Relaxed surfaces of CsNaY3F9O2 (Ama2)

Miller indices refer to the conventional cell with roughly a = 8.6 Å, b = 8.2 Å, c = 14.1 Å. A slab's termination, or an adsorbate's site, needn't be the most stable one. Unless it was free, the lattice is the bulk crystal's, which may come from another functional.

A (011) slab (4 Cs, 36 F, 4 Na, 8 O and 12 Y atoms), relaxed in r2SCAN+rVV10 with the first 24 atoms held:
64
Lattice="8.1456 0 0 0 8.6195 0 0 0 29.3257" pbc="T T F"
F 2.056 2.155 12.394
F 6.193 2.155 12.558
F 5.787 6.465 12.881
Y 1.877 0 12.967
Y 1.877 4.31 12.967
Y 6.341 4.314 12.977
Y 6.341 8.615 12.977
F 2.464 6.465 13.094
F 4.103 0.335 13.228
F 4.103 3.975 13.228
O 0.03 0.753 14.019
O 0.03 3.557 14.019
O 0.05 5.063 14.053
O 0.05 7.866 14.053
F 6.042 0 15.284
F 2.183 0.13 15.272
F 2.183 4.18 15.272
F 6.042 4.31 15.284
Y 0.05 0.004 16.164
Y 0.05 4.306 16.164
Cs 4.022 6.465 16.305
Cs 4.156 2.155 16.536
F 0.341 6.465 16.499
F 8.005 2.155 16.692
F 2.206 0.038 8.138
F 5.868 0.288 8.104
F 5.868 4.022 8.104
F 2.206 4.272 8.138
Y 4.063 0.028 9.093
Y 4.063 4.282 9.093
Cs 8.106 2.155 9.178
Cs 0.212 6.465 9.199
F 4.228 6.465 9.213
F 3.877 2.155 9.65
F 5.387 4.404 10.923
F 2.744 4.682 10.916
F 2.744 8.247 10.916
F 5.387 8.526 10.923
F 0.019 4.432 11.55
Na 4.078 6.465 11.515
F 0.019 8.497 11.55
Na 4.16 2.155 11.811
F 1.404 0.028 17.988
F 1.404 4.282 17.988
F 6.858 4.618 17.977
F 6.858 8.311 17.977
F 4.145 4.431 18.567
F 4.145 8.498 18.567
Na 0.03 6.465 18.694
Na 0.131 2.155 18.902
F 6.166 2.155 19.48
F 2.168 2.155 19.632
F 1.884 6.465 19.85
Y 2.427 4.315 20.007
Y 5.885 4.326 19.999
Y 2.427 8.614 20.007
Y 5.885 8.603 19.999
F 6.469 6.465 20.076
F 0.073 0.229 20.398
F 0.073 4.08 20.398
O 4.159 0.757 21.151
O 4.159 3.552 21.151
O 4.159 5.049 21.196
O 4.159 7.88 21.196

A (011) slab (4 Cs, 36 F, 4 Na, 8 O and 12 Y atoms), relaxed in r2SCAN+rVV10 with the first 28 atoms held:
64
Lattice="8.1456 0 0 0 8.6195 0 0 0 30.5484" pbc="T T F"
F 6.042 0 12.571
F 2.183 0.13 12.559
F 2.183 4.18 12.559
F 6.042 4.31 12.571
Y 0.05 0.004 13.451
Y 0.05 4.306 13.451
Cs 4.022 6.465 13.592
Cs 4.156 2.155 13.823
F 0.341 6.465 13.786
F 8.005 2.155 13.979
F 1.393 0 15.276
F 1.393 4.31 15.276
F 6.871 4.645 15.272
F 6.871 8.284 15.272
F 4.145 4.44 15.932
Na 0.026 6.465 15.934
F 4.145 8.49 15.932
Na 0.146 2.155 16.14
F 6.178 2.155 16.763
F 2.169 2.155 16.927
Y 5.999 0 17.336
Y 2.317 4.314 17.346
Y 5.999 4.31 17.336
F 1.764 6.465 17.251
Y 2.317 8.615 17.346
F 6.586 6.465 17.464
F 0.079 0.335 17.597
F 0.079 3.975 17.597
F 2.95 0.006 8.254
Na 3.729 2.155 8.32
F 2.95 4.303 8.254
Na 3.796 6.465 8.528
F 8.017 0.037 8.88
F 8.017 4.273 8.88
F 5.78 2.155 9.703
F 5.904 6.465 9.677
F 2.344 2.155 10.027
F 2.206 6.465 10.044
Y 1.866 0.018 10.198
Y 1.866 4.292 10.198
Y 6.322 0.006 10.303
Y 6.322 4.303 10.303
F 4.141 4.443 10.536
F 4.141 8.486 10.536
O 0.011 0.786 11.33
O 0.011 3.524 11.33
O 0.03 5.032 11.331
O 0.03 7.898 11.331
O 4.152 0.734 18.401
O 4.152 3.576 18.401
O 4.17 5.082 18.425
O 4.17 7.847 18.425
F 6.325 0.071 19.579
F 6.325 4.239 19.579
F 1.997 4.346 19.722
F 1.997 8.583 19.722
Cs 8.144 6.465 20.327
Y 4.184 0.006 20.554
Y 4.184 4.304 20.554
F 3.74 2.155 20.955
F 3.801 6.465 21.028
Cs 7.615 2.155 21.225
F 5.538 0.153 22.129
F 5.538 4.157 22.129

A (001) slab (4 Cs, 36 F, 4 Na, 8 O and 12 Y atoms), relaxed in r2SCAN+rVV10 with the first 24 atoms held:
64
Lattice="8.1944 0 0 0 8.6195 0 0 0 29.2299" pbc="T T F"
F 3.692 2.155 12.661
F 4.502 6.465 12.661
Cs 0.134 2.155 12.93
Cs 8.061 6.465 12.93
Y 4.097 0 13.104
Y 4.097 4.31 13.104
F 6.243 0.13 14
F 6.243 4.18 14
F 1.951 4.44 14
F 1.951 8.49 14
O 4.077 0.753 15.23
O 4.077 3.557 15.23
O 4.117 5.063 15.23
O 4.117 7.866 15.23
F 0 0 16.049
F 0 4.31 16.049
F 1.817 2.155 16.209
F 6.377 6.465 16.209
Y 5.941 0.004 16.291
Y 2.254 4.314 16.291
Y 5.941 4.306 16.291
Y 2.254 8.615 16.291
F 6.302 2.155 16.722
F 1.893 6.465 16.722
O 0.001 0.749 8.139
O 0.001 3.561 8.139
O 8.193 5.058 8.139
O 8.193 7.871 8.139
F 4.097 0 8.922
F 4.097 4.31 8.922
Y 6.462 0.01 9.302
F 5.993 2.155 9.281
Y 1.733 4.32 9.302
Y 6.462 4.3 9.302
F 2.202 6.465 9.281
Y 1.733 8.61 9.302
F 2.139 2.155 9.708
F 6.055 6.465 9.708
Na 4.185 2.155 10.471
Na 4.009 6.465 10.471
F 0 0 10.749
F 0 4.31 10.749
F 5.449 0.306 11.313
F 5.449 4.004 11.313
F 2.746 4.615 11.313
F 2.746 8.314 11.313
Na 0.112 2.155 17.571
Na 8.082 6.465 17.571
F 4.097 0 17.727
F 4.097 4.31 17.727
F 1.334 0.347 18.341
F 1.334 3.963 18.341
F 6.86 4.656 18.341
F 6.86 8.273 18.341
F 7.825 2.155 19.778
F 0.369 6.465 19.778
Y 0 0 20.148
Cs 3.918 2.155 20.093
Y 0 4.31 20.148
Cs 4.276 6.465 20.093
F 1.805 0.211 21.159
F 1.805 4.099 21.159
F 6.389 4.521 21.159
F 6.389 8.408 21.159

A (100) slab (4 Cs, 36 F, 4 Na, 8 O and 12 Y atoms), relaxed in r2SCAN+rVV10 with the first 32 atoms held:
64
Lattice="8.1456 0 0 -4.0238 7.0823 0 0 0 32.2172" pbc="T T F"
F 5.681 0.965 12.5
F 2.358 1.178 12.5
Na 4.096 2.495 12.5
F 3.781 4.643 12.5
Cs 0.1 4.837 12.5
O 8.096 0.006 13.902
F 5.396 3.156 14.32
F -0.024 2.497 14.525
Y 1.805 1.083 14.651
Y 6.268 1.093 14.655
F 2.728 3.153 14.655
Y 4.072 4.978 14.659
F -1.92 5.858 14.655
F 1.939 5.87 14.784
F 4.043 0.832 14.99
O 8.116 0.04 15.408
F 1.953 1.502 16.809
F 6.089 1.666 16.809
Na 3.976 2.289 16.809
F 4.262 4.45 16.809
Cs -0.035 4.606 16.809
O 8.116 0.04 18.211
F 4.043 0.832 18.629
F 1.939 5.87 18.835
Y 1.805 1.083 18.968
Y 6.268 1.093 18.964
F 2.728 3.153 18.964
Y 4.072 4.978 18.96
F -1.92 5.858 18.964
F -0.024 2.497 19.094
F 5.396 3.156 19.299
O 8.096 0.006 19.717
Na 4.047 2.243 7.956
F 1.952 1.756 8.236
F 4.209 4.354 8.242
F 6.153 1.837 8.295
Cs -0.073 4.278 8.436
O -0.017 0.038 9.571
F 4.058 0.853 9.955
F 1.935 5.865 10.211
Y 1.851 1.104 10.268
Y 6.26 1.103 10.294
Y 4.083 4.915 10.269
F -1.885 5.856 10.312
F -0.01 2.464 10.612
F 2.707 3.157 10.577
F 5.448 3.173 10.801
O 4.098 7.059 11.044
Na 4.077 2.482 21.004
F 5.657 0.964 21.146
Cs 0.05 4.785 21.093
F 2.308 1.226 21.194
F 3.738 4.619 21.156
O 8.083 0.02 22.525
F 5.329 3.134 22.984
Y 6.221 1.056 23.222
Y 4.012 4.984 23.235
Y 1.787 1.074 23.284
F -0.08 2.435 23.258
F -2.013 5.859 23.295
F 1.936 5.885 23.305
F 2.665 3.159 23.479
F 4.011 0.824 23.694
O 8.071 0.026 24.19

A (100) slab (8 Cs, 72 F, 8 Na, 16 O and 24 Y atoms), relaxed in r2SCAN+rVV10:
128
Lattice="8.1456 0 0 -0.0979 14.1646 0 0 0 33.619" pbc="T T F"
Na -0.014 9.299 7.991
F 0.004 11.449 8.206
F 2.096 8.876 8.27
F 6.014 8.929 8.29
Cs 3.992 11.286 8.425
O 0.037 0.107 9.503
O 4.06 7.094 9.558
F 4.098 0.857 9.847
F -0.019 7.955 9.986
Y -0.043 12.014 10.241
F 2.113 13.004 10.222
F 5.915 12.998 10.203
F 1.984 5.802 10.312
F 6.166 5.836 10.289
Y 2.195 8.165 10.293
Y 5.915 8.184 10.299
Y 1.903 1.076 10.42
Y 6.304 1.078 10.39
Y 4.089 4.985 10.4
F 0.033 2.444 10.509
F 5.437 3.128 10.46
F 2.772 3.119 10.611
F 4.044 9.548 10.602
F 1.351 10.272 10.648
F 6.737 10.285 10.705
O -0.069 14.155 11.003
O 4.063 7.078 11.064
Cs -0.025 4.908 12.359
F 2.468 0.988 12.51
F 5.761 1.059 12.49
F 4.201 4.667 12.511
F 1.618 8.113 12.489
F 6.509 8.085 12.49
Na -0.016 9.615 12.458
F 0.044 11.818 12.473
Na 4.092 2.508 12.589
Cs 3.981 11.859 12.553
O 0.04 0.028 13.92
O 4.064 7.084 13.9
F 2.753 3.154 14.394
F 6.779 10.243 14.389
F 0.022 2.503 14.54
F 5.419 3.148 14.5
F 4.048 9.579 14.504
F 1.305 10.241 14.477
Y 2.211 8.167 14.619
Y 5.906 8.175 14.619
Y -0.048 12.067 14.629
Y 1.867 1.101 14.693
Y 6.342 1.093 14.683
Y 4.076 4.994 14.691
F 1.931 5.852 14.726
F 5.941 12.957 14.704
F 6.202 5.865 14.762
F 2.087 12.967 14.754
F 4.103 0.851 15.008
F -0.016 7.91 15.017
O 0.03 0.043 15.427
O 4.059 7.144 15.405
F 6.193 1.601 16.828
F 2.033 1.652 16.831
Na 4.128 2.272 16.846
F 4.029 4.435 16.83
Cs 0.006 4.602 16.785
F 2.071 8.683 16.791
F 6.057 8.735 16.788
Na 0.006 9.355 16.773
F 8.052 11.517 16.789
Cs 4.03 11.684 16.834
O 0.035 0.062 18.214
O 4.054 7.125 18.192
F 4.106 0.828 18.602
F -0.019 7.933 18.611
F 1.917 5.874 18.915
F 6.209 5.885 18.865
Y 2.22 8.176 18.936
Y 5.891 8.183 18.926
Y -0.046 12.076 18.928
F 2.081 12.947 18.857
F 5.955 12.934 18.893
Y 1.883 1.092 19
Y 6.333 1.085 19
Y 4.074 4.984 18.99
F 0.025 2.496 19.115
F 5.427 3.159 19.142
F 4.046 9.585 19.079
F 1.297 10.23 19.119
F 2.755 3.161 19.23
F 6.777 10.237 19.225
O 0.041 0.001 19.719
O 4.063 7.11 19.699
Na -0.03 9.59 21.03
F 2.485 1.003 21.129
F 5.74 1.03 21.13
F 4.166 4.736 21.146
Cs 8.103 4.776 21.066
F 1.639 8.141 21.129
F 6.492 8.071 21.109
F 0.079 11.75 21.108
Na 4.106 2.532 21.161
Cs 3.999 11.99 21.26
O 4.052 7.072 22.616
O -0.059 14.16 22.555
F 2.714 3.203 22.914
F 0.02 2.465 23.017
F 5.473 3.19 22.97
F 6.796 10.201 23.008
F 4.057 9.526 23.11
Y 2.183 8.16 23.229
Y 5.927 8.158 23.199
F 1.315 10.21 23.159
Y -0.033 12.068 23.219
Y 1.891 1.102 23.32
Y 6.317 1.083 23.326
F 2.044 12.919 23.33
F 6.008 12.884 23.307
Y 4.079 4.932 23.378
F 1.891 5.916 23.416
F 6.235 5.922 23.397
F 4.103 0.873 23.633
F -0.024 7.939 23.772
O 0.036 0.012 24.061
O 4.061 7.189 24.116
Cs 8.114 4.204 25.194
F 1.99 1.847 25.329
F 6.217 1.794 25.349
F 4.125 4.367 25.413
Na 4.108 2.217 25.628
